Relaxed point defects in TaN (P-62m)

Each is one defect in a periodic cell, named by the atoms that it adds and removes. Nearby atoms may have rearranged, and its site needn't be the most stable one. Unless it was free, the lattice is the bulk crystal's, which may come from another functional.

One interstitial H atom (HN18Ta18), relaxed in r2SCAN with the lattice free:
37
Lattice="2.6063 -4.5143 11.6542 -0.0001 0.0002 -17.4812 5.2068 -0.0036 23.3083" pbc="T T T"
N 2.028 -0.006 -5.831
Ta 2.584 -1.51 -4.374
N 2.028 -0.006 -2.915
Ta 2.586 -1.512 -1.46
N 2.023 -0.007 -0.004
Ta 2.585 -1.513 1.453
N 4.167 -1.781 2.912
N 2.023 -0.008 2.909
Ta 2.587 -1.513 4.367
N 4.171 -1.777 5.823
N 2.031 -0.002 5.817
Ta 5.187 -0.005 5.824
Ta 5.194 -3.016 7.28
Ta 2.626 -1.526 7.282
N 4.172 -1.777 8.736
N 2.031 -0.002 8.745
Ta 5.193 -3.018 10.194
Ta 2.586 -1.513 10.194
N 4.163 -1.781 11.644
Ta 5.185 -3.058 13.109
H 5.795 -1.057 13.109
N 6.777 -2.758 14.553
N 4.162 -1.781 14.572
Ta 5.194 -3.017 16.021
N 6.771 -2.749 17.476
N 4.168 -1.781 17.477
Ta 5.19 -0.01 17.49
Ta 5.192 -3.014 18.934
Ta 7.791 -4.514 20.383
N 6.77 -2.746 20.387
Ta 5.193 -0.014 20.389
Ta 5.193 -3.017 21.848
Ta 7.785 -4.504 23.276
N 6.77 -2.747 23.301
Ta 7.785 -4.504 26.25
N 6.77 -2.746 26.223
N 6.775 -2.756 29.148
